Relaxed structures from a DFT study of the etch step (*O)3Si(OH) + FNO(g) → (*O)3SiF + OH(NO)(g) (FNO replacing OH) on amorphous SiO2 with 4.1 OH per nm²

They can include metastable forms and reference structures, such as a clean host or a free molecule. Learned potentials proposed many of the starting structures, and made any amorphous part.

A slab (FH12NO61Si29), relaxed in r2SCAN+rVV10 with the first 34 atoms held:
104
Lattice="12.0481 0 0 -0.1842 12.0409 0 0 0 27.5" pbc="T T F"
H 6.495 8.504 6
H 1.397 2.37 6.221
H 5.891 4.253 6.189
H 11.44 11.547 6.235
O 0.269 11.591 6.618
O 0.771 2.226 6.933
O 8.161 3.645 7.092
H 10.633 4.226 7.212
Si 6.606 3.958 7.436
Si 6.571 8.685 7.449
Si 0.771 0.764 7.654
O 7.192 10.182 7.743
H 2.94 4.14 7.884
Si 9.444 3.98 8.027
O 5.941 2.668 8.148
O 7.549 7.546 8.092
O 5.076 8.57 8.086
O 2.237 0.405 8.21
O 6.488 5.182 8.481
O 9.145 0.083 8.704
O 11.695 0.874 8.784
O 9.067 5.368 8.81
O 3.884 10.753 8.875
O 9.703 2.679 8.951
Si 7.654 6.183 8.968
Si 7.948 10.878 9
Si 3.326 0.06 9.347
Si 10.2 1.178 9.301
Si 4.285 9.267 9.312
O 8.806 9.659 9.647
O 2.968 8.441 9.835
O 6.863 11.426 10.101
O 5.329 9.28 10.562
O 2.308 11.819 10.685
Si 3.01 4.292 9.329
O 2.997 5.888 9.465
O 4.471 1.167 9.663
Si 5.363 2.519 9.669
O 4.383 3.752 9.985
O 1.808 3.57 10.145
O 7.341 6.422 10.542
Si 2.844 7.021 10.574
O 6.524 2.643 10.813
O 10.353 1.091 10.901
Si 9.19 9.483 11.218
O 1.402 6.793 11.283
O 10.68 10.004 11.482
O 11.743 3.262 11.558
O 4.129 7.03 11.578
O 9.056 3.193 11.744
Si 1.31 3.298 11.665
O 9.008 7.974 11.735
Si 7.103 11.501 11.707
Si 10.455 2.361 11.907
Si 4.962 8.398 11.91
O 7.966 0.876 12.012
Si 7.626 2.45 11.989
Si 7.667 7.087 11.976
Si 2.007 0.277 12.138
O 8.171 10.372 12.103
O 1.965 1.909 12.225
O 0.324 11.794 12.341
O 6.407 7.993 12.485
O 1.714 4.562 12.626
Si 1.165 6.098 12.735
O 5.853 11.373 12.732
Si 11.453 10.558 12.783
O 3.981 9.254 12.864
O 7.961 6.069 13.187
O 11.694 6.098 13.319
O 0.271 9.3 13.301
O 2.733 11.598 13.272
O 10.688 1.821 13.404
O 7.197 2.77 13.522
O 1.94 7.13 13.737
O 10.428 11.185 13.891
Si 3.346 10.258 13.964
Si 1.139 8.424 14.357
Si 5.91 11.348 14.384
Si 10.328 0.649 14.454
O 8.742 0.809 14.748
Si 7.462 1.829 14.84
Si 8.153 6.429 14.779
Si 11.319 6.379 14.903
H 7.327 8.632 14.946
O 2.267 9.458 14.884
O 7.123 10.392 14.896
O 4.539 10.725 14.936
H 7.999 10.793 14.854
O 6.206 0.81 14.96
O 9.743 6.532 15.049
O 7.359 7.72 15.273
O 0.065 7.748 15.374
O 7.576 5.22 15.698
O 11.225 0.793 15.789
O 11.797 5.131 15.827
H 6.614 5.227 15.876
H 7.73 3.683 16.035
O 7.585 2.711 16.169
F 5.049 4.566 16.235
H 0.608 5.204 16.245
H 11.196 1.628 16.26
O 4.523 2.433 16.842
N 5.215 3.225 17.201

A slab (FH11O59Si29), relaxed in r2SCAN+rVV10 with the first 34 atoms held:
100
Lattice="12.0481 0 0 -0.1842 12.0409 0 0 0 27.5" pbc="T T F"
H 6.495 8.504 6
H 1.397 2.37 6.221
H 5.891 4.253 6.189
H 11.44 11.547 6.235
O 0.269 11.591 6.618
O 0.771 2.226 6.933
O 8.161 3.645 7.092
H 10.633 4.226 7.212
Si 6.606 3.958 7.436
Si 6.571 8.685 7.449
Si 0.771 0.764 7.654
O 7.192 10.182 7.743
H 2.94 4.14 7.884
Si 9.444 3.98 8.027
O 5.941 2.668 8.148
O 7.549 7.546 8.092
O 5.076 8.57 8.086
O 2.237 0.405 8.21
O 6.488 5.182 8.481
O 9.145 0.083 8.704
O 11.695 0.874 8.784
O 9.067 5.368 8.81
O 3.884 10.753 8.875
O 9.703 2.679 8.951
Si 7.654 6.183 8.968
Si 7.948 10.878 9
Si 3.326 0.06 9.347
Si 10.2 1.178 9.301
Si 4.285 9.267 9.312
O 8.806 9.659 9.647
O 2.968 8.441 9.835
O 6.863 11.426 10.101
O 5.329 9.28 10.562
O 2.308 11.819 10.685
Si 3.014 4.294 9.33
O 3.003 5.89 9.46
O 4.472 1.165 9.661
Si 5.367 2.516 9.673
O 4.386 3.75 9.986
O 1.809 3.585 10.154
O 7.309 6.44 10.524
Si 2.851 7.019 10.574
O 6.521 2.621 10.829
O 10.338 1.093 10.903
Si 9.203 9.471 11.211
O 1.411 6.784 11.288
O 11.728 3.272 11.544
O 10.689 9.996 11.489
O 4.141 7.024 11.57
Si 1.297 3.305 11.668
O 9.003 7.962 11.714
Si 7.104 11.48 11.704
O 9.035 3.169 11.793
Si 10.451 2.361 11.917
Si 4.963 8.397 11.911
Si 7.6 2.433 12.031
Si 7.656 7.084 11.957
Si 2.013 0.278 12.143
O 7.94 0.855 12.069
O 8.192 10.366 12.103
O 1.948 1.91 12.22
O 0.336 11.78 12.373
O 6.41 7.998 12.496
O 1.696 4.563 12.645
O 5.86 11.274 12.715
Si 1.18 6.111 12.752
O 3.957 9.243 12.846
Si 11.433 10.565 12.804
O 7.95 6.008 13.107
O 0.236 9.303 13.344
O 2.768 11.615 13.268
O 10.741 1.819 13.401
O 11.722 6.117 13.365
O 7.133 2.747 13.557
O 1.964 7.161 13.728
O 10.373 11.208 13.88
Si 3.363 10.263 13.955
Si 1.163 8.443 14.365
H 7.988 10.282 14.383
Si 5.96 11.219 14.364
Si 10.347 0.689 14.475
Si 8.266 6.287 14.687
O 9.698 7.079 14.786
O 7.142 10.21 14.843
O 6.258 0.678 14.921
O 8.801 0.967 14.86
Si 7.408 1.799 14.858
Si 11.211 6.558 14.87
O 2.27 9.494 14.882
O 4.572 10.653 14.937
H 7.062 8.128 15.21
O 8.39 4.829 15.353
O 7.13 7.183 15.396
O 0.131 7.766 15.417
O 11.326 0.917 15.741
O 11.226 5.302 15.899
H 8.987 4.727 16.097
H -0.013 4.815 16.058
F 7.292 2.607 16.192
H 11.358 0.257 16.434
